Relaxed structures from a DFT study of the reaction O-Sn(NMe2)3* + H2O → O-Sn(NMe2)2(OH)* + HNMe2 (co-reactant's ligand exchange; following O-H* + Sn(NMe2)4 → O-Sn(NMe2)3* + HNMe2; the grafted Sn is bonded to two O of the surface) on amorphous InGaZnO4 with 6.9 OH per nm²

They can include metastable forms and reference structures, such as a clean host or a free molecule. Learned potentials proposed many of the starting structures, and made any amorphous part.

A slab (C4Ga12H26In12N2O56SnZn12), relaxed in r2SCAN+rVV10 with the first 49 atoms held:
125
Lattice="10.829 0 0 0.3179 10.7511 0 0 0 30" pbc="T T F"
H 6.159 1.301 6.038
H 9.985 6.903 6
O 6.706 1.677 6.732
H 1.832 8.44 6.737
O 10.09 6.826 6.95
O 8.868 9.608 7.05
H 6.772 5.285 7.134
O 2.513 8.651 7.381
H 3.297 10.146 7.561
Zn 3.717 7.121 7.902
Zn 6.086 3.032 8.03
O 6.423 4.947 7.963
O 2.601 5.678 8.016
In 7.698 0.346 8.124
Zn 0.766 6.134 8.088
Ga 9.493 8.29 8.071
O 3.888 10.652 8.162
O 5.386 7.717 8.442
O 4.489 2.702 9.114
O 0.259 7.92 9.051
O 1.716 3.176 9.243
Zn 1.709 9.127 9.236
Ga 4.83 9.322 9.173
O 7.258 2.042 9.269
In 2.622 1.39 9.402
H 9.552 5.044 9.396
O 10.501 5.272 9.447
O 8.415 7.617 9.45
O 6.345 10.305 9.376
In 3.377 4.463 9.578
In 6.727 6.307 9.645
O 9.246 10.39 9.787
O 0.994 0.127 9.881
O 3.435 8.628 10.243
In 5.629 1.426 10.6
O 8.09 4.944 10.619
O 4.987 5.459 10.582
Ga 10.218 0.599 10.681
O 9.913 2.411 10.734
Zn 8.079 2.971 10.749
In 10.23 7.105 10.838
In 7.68 9.351 10.783
In 0.573 3.853 10.89
O 3.678 0.929 11.12
O 2.184 5.177 11.183
Zn 4.381 7.154 11.381
O 6.286 7.765 11.385
O 6.467 2.804 11.964
Zn 2.419 8.978 11.968
O 0.558 8.507 11.883
O 6.573 0.071 11.97
O 1.535 2.334 12.109
O 10.387 5.539 12.203
Zn 5.67 4.56 12.275
Ga 8.674 4.97 12.44
O 9.979 0.33 12.533
O 8.757 8.322 12.468
Ga 2.891 1.202 12.883
O 3.309 7.328 12.901
Ga 7.101 7.562 13.06
Ga 10.284 9.324 13.109
O 8.915 3.311 13.233
O 7.19 5.734 13.225
In 2.329 5.436 13.259
O 3.02 10.123 13.328
In 10.757 2.174 13.447
In 6.51 1.243 13.605
O 4.302 4.648 13.676
O 4.434 1.707 13.895
O 5.971 8.446 14.187
Zn 4.062 8.638 14.169
O 0.959 4.082 14.413
O 1.609 1.341 14.497
O 1.252 6.646 14.707
Ga 4.774 3.293 14.816
O 10.728 9.505 14.891
O 6.62 2.863 15.026
Ga 8.408 3.326 15.045
O 7.764 10.716 15.002
H 5.683 5.843 15.094
H 1.764 7.314 15.213
Zn 1.815 10.293 15.236
O 9.731 2.071 15.454
O 9.029 4.97 15.606
Ga 0.222 5.358 15.621
Ga 6.918 9.205 15.588
Zn 9.227 0.254 15.729
O 8.173 7.834 15.709
O 2.866 8.694 15.73
O 5.973 5.606 15.985
In 1.47 2.6 16.123
O 3.595 3.251 16.28
Ga 7.693 6.145 16.26
Zn 10.038 8.285 16.326
H 3.368 8.774 16.55
H 3.693 4.041 16.826
O 1.378 0.683 17.024
O 10.53 6.591 17.028
O 5.77 9.377 16.98
O 0.691 4.224 17.119
H 5.681 10.294 17.256
O 9.823 9.97 17.373
H 0.677 0.453 17.645
H 9.536 2.652 17.592
H 9.139 10.022 18.046
O 9.015 3.228 18.167
Sn 9.938 5.004 18.23
N 7.95 5.947 18.208
H 6.802 4.169 18.256
H 8.841 7.826 18.597
H 5.93 5.641 18.747
C 6.883 5.108 18.798
H 7.072 7.805 18.76
C 7.99 7.234 18.934
H 0.326 7.341 19.694
H 7.116 4.89 19.845
H 1.683 6.254 20.024
H 8.108 7.049 20.005
N 10.565 5.365 20.123
C 0.642 6.489 20.299
H 1.201 3.857 20.549
H 10.331 3.356 20.69
C 0.192 4.187 20.847
H 0.641 6.8 21.352
H 0.222 4.406 21.921

A slab (C4Ga12H26In12N2O56SnZn12), relaxed in r2SCAN+rVV10 with the first 49 atoms held:
125
Lattice="10.829 0 0 0.3179 10.7511 0 0 0 30" pbc="T T F"
H 6.159 1.301 6.038
H 9.985 6.903 6
O 6.706 1.677 6.732
H 1.832 8.44 6.737
O 10.09 6.826 6.95
O 8.868 9.608 7.05
H 6.772 5.285 7.134
O 2.513 8.651 7.381
H 3.297 10.146 7.561
Zn 3.717 7.121 7.902
Zn 6.086 3.032 8.03
O 6.423 4.947 7.963
O 2.601 5.678 8.016
In 7.698 0.346 8.124
Zn 0.766 6.134 8.088
Ga 9.493 8.29 8.071
O 3.888 10.652 8.162
O 5.386 7.717 8.442
O 4.489 2.702 9.114
O 0.259 7.92 9.051
O 1.716 3.176 9.243
Zn 1.709 9.127 9.236
Ga 4.83 9.322 9.173
O 7.258 2.042 9.269
In 2.622 1.39 9.402
H 9.552 5.044 9.396
O 10.501 5.272 9.447
O 8.415 7.617 9.45
O 6.345 10.305 9.376
In 3.377 4.463 9.578
In 6.727 6.307 9.645
O 9.246 10.39 9.787
O 0.994 0.127 9.881
O 3.435 8.628 10.243
In 5.629 1.426 10.6
O 8.09 4.944 10.619
O 4.987 5.459 10.582
Ga 10.218 0.599 10.681
O 9.913 2.411 10.734
Zn 8.079 2.971 10.749
In 10.23 7.105 10.838
In 7.68 9.351 10.783
In 0.573 3.853 10.89
O 3.678 0.929 11.12
O 2.184 5.177 11.183
Zn 4.381 7.154 11.381
O 6.286 7.765 11.385
O 6.467 2.804 11.964
Zn 2.419 8.978 11.968
O 0.552 8.516 11.884
O 6.563 0.061 11.978
O 1.538 2.336 12.107
O 10.395 5.541 12.2
Zn 5.67 4.561 12.284
Ga 8.679 4.985 12.429
O 9.969 0.333 12.531
O 8.75 8.319 12.489
Ga 2.889 1.199 12.884
O 3.318 7.332 12.906
Ga 7.087 7.546 13.053
Ga 10.282 9.331 13.118
O 8.916 3.305 13.177
O 7.183 5.722 13.211
In 2.33 5.434 13.259
O 3.034 10.12 13.326
In 10.759 2.17 13.444
In 6.511 1.229 13.614
O 4.295 4.643 13.681
O 4.437 1.691 13.899
Zn 4.074 8.637 14.18
O 5.993 8.37 14.252
O 0.957 4.065 14.437
O 1.611 1.35 14.499
O 1.21 6.639 14.647
Ga 4.758 3.279 14.806
O 10.721 9.559 14.896
O 6.619 2.878 15.015
Ga 8.4 3.373 14.969
O 7.742 10.699 15.032
H 1.71 7.301 15.164
Zn 1.83 10.313 15.248
H 5.816 5.979 15.347
O 9.702 2.115 15.438
O 9.062 5.022 15.477
Ga 0.166 5.366 15.6
Zn 9.201 0.304 15.737
O 2.861 8.704 15.732
Ga 6.894 9.192 15.656
O 8.182 7.905 16.002
In 1.431 2.629 16.13
O 6.147 5.625 16.182
O 3.584 3.252 16.277
Ga 7.885 6.142 16.418
Zn 10.083 8.402 16.386
H 3.392 8.81 16.534
H 3.699 4.036 16.827
O 5.618 9.462 16.918
O 1.373 0.719 17.031
O 10.612 6.691 16.961
O 0.655 4.284 17.133
H 5.515 10.393 17.134
O 9.903 10.092 17.42
H 0.631 0.491 17.606
H 7.834 3.584 17.861
H 9.226 10.099 18.102
N 8.283 5.612 18.28
H 9.873 2.427 18.529
H 6.47 4.532 18.469
C 7.544 4.363 18.572
Sn 10.481 5.394 18.556
H 8.383 7.589 19.03
H 6.764 6.858 19.09
C 7.834 6.665 19.22
H 0.584 7.555 19.284
H 0.571 2.167 19.388
C 10.37 2.544 19.497
H 7.782 4.013 19.578
O 0.321 6.784 19.798
N 10.309 3.916 19.96
H 9.861 1.887 20.216
H 8.018 6.36 20.254
H 1.224 3.778 21.193
C 0.167 4.084 21.23
H 10.957 5.122 21.553
H 10.505 3.464 21.992

A slab (C4Ga12H26In12N2O56SnZn12), relaxed in r2SCAN+rVV10 with the first 49 atoms held:
125
Lattice="10.829 0 0 0.3179 10.7511 0 0 0 30" pbc="T T F"
H 6.159 1.301 6.038
H 9.985 6.903 6
O 6.706 1.677 6.732
H 1.832 8.44 6.737
O 10.09 6.826 6.95
O 8.868 9.608 7.05
H 6.772 5.285 7.134
O 2.513 8.651 7.381
H 3.297 10.146 7.561
Zn 3.717 7.121 7.902
Zn 6.086 3.032 8.03
O 6.423 4.947 7.963
O 2.601 5.678 8.016
In 7.698 0.346 8.124
Zn 0.766 6.134 8.088
Ga 9.493 8.29 8.071
O 3.888 10.652 8.162
O 5.386 7.717 8.442
O 4.489 2.702 9.114
O 0.259 7.92 9.051
O 1.716 3.176 9.243
Zn 1.709 9.127 9.236
Ga 4.83 9.322 9.173
O 7.258 2.042 9.269
In 2.622 1.39 9.402
H 9.552 5.044 9.396
O 10.501 5.272 9.447
O 8.415 7.617 9.45
O 6.345 10.305 9.376
In 3.377 4.463 9.578
In 6.727 6.307 9.645
O 9.246 10.39 9.787
O 0.994 0.127 9.881
O 3.435 8.628 10.243
In 5.629 1.426 10.6
O 8.09 4.944 10.619
O 4.987 5.459 10.582
Ga 10.218 0.599 10.681
O 9.913 2.411 10.734
Zn 8.079 2.971 10.749
In 10.23 7.105 10.838
In 7.68 9.351 10.783
In 0.573 3.853 10.89
O 3.678 0.929 11.12
O 2.184 5.177 11.183
Zn 4.381 7.154 11.381
O 6.286 7.765 11.385
O 6.467 2.804 11.964
Zn 2.419 8.978 11.968
O 0.555 8.512 11.885
O 6.564 0.063 11.973
O 1.538 2.336 12.105
O 10.393 5.541 12.202
Zn 5.67 4.561 12.282
Ga 8.676 4.985 12.429
O 9.973 0.33 12.531
O 8.753 8.321 12.48
Ga 2.888 1.197 12.882
O 3.316 7.33 12.905
Ga 7.093 7.556 13.058
Ga 10.284 9.327 13.119
O 8.916 3.309 13.183
O 7.186 5.729 13.218
In 2.328 5.436 13.26
O 3.032 10.119 13.328
In 10.759 2.168 13.441
In 6.506 1.231 13.609
O 4.298 4.648 13.682
O 4.433 1.693 13.898
O 5.989 8.406 14.233
Zn 4.073 8.634 14.178
O 0.959 4.065 14.434
O 1.613 1.348 14.495
O 1.21 6.637 14.658
Ga 4.757 3.28 14.805
O 10.73 9.547 14.896
O 6.615 2.874 15.019
Ga 8.398 3.352 14.976
O 7.748 10.713 15.02
H 1.714 7.305 15.168
Zn 1.827 10.307 15.243
H 5.808 5.922 15.267
O 9.711 2.101 15.427
O 9.055 4.981 15.532
Ga 0.172 5.358 15.603
Ga 6.924 9.193 15.634
Zn 9.211 0.29 15.731
O 2.852 8.69 15.72
O 8.219 7.883 15.852
In 1.442 2.619 16.125
O 6.121 5.637 16.135
O 3.584 3.255 16.277
Ga 7.857 6.159 16.365
Zn 10.099 8.374 16.387
H 3.331 8.749 16.556
H 3.692 4.043 16.824
O 1.389 0.708 17.021
O 10.586 6.654 16.976
O 5.749 9.397 16.998
O 0.659 4.266 17.129
H 5.609 10.323 17.215
O 9.875 10.064 17.4
H 0.679 0.473 17.632
H 10.016 2.321 18.065
H 7.449 3.841 18.123
H 9.208 10.085 18.091
N 8.196 5.817 18.281
Sn 10.367 5.298 18.498
H 6.256 5.046 18.625
C 7.298 4.735 18.733
H 8.663 7.809 18.813
H 6.93 7.42 18.888
C 9.829 2.35 19.14
C 7.938 7.037 19.079
H 8.769 2.078 19.299
H 10.434 1.559 19.61
N 10.15 3.646 19.69
H 7.495 4.478 19.776
O 0.303 6.546 19.822
H 8.047 6.827 20.147
H 0.692 6.074 20.564
C 9.779 3.759 21.081
H 8.726 3.487 21.267
H 9.925 4.776 21.449
H 10.39 3.088 21.703
